Relaxed crystal structures

BaCu2GeSe4 (P3121), relaxed in r2SCANh:
{"group": "P3_121", "cell": {"a": 6.524, "c": 16.265}, "sites": [["Ba", "3a", 0.4484, 0, "1/3"], ["Cu", "6c", 0.0769, 0.4286, 0.422], ["Ge", "3b", 0.2853, 0, "5/6"], ["Se", "6c", 0.0378, 0.527, 0.0524], ["Se", "6c", 0.1025, 0.7695, 0.4964]]}
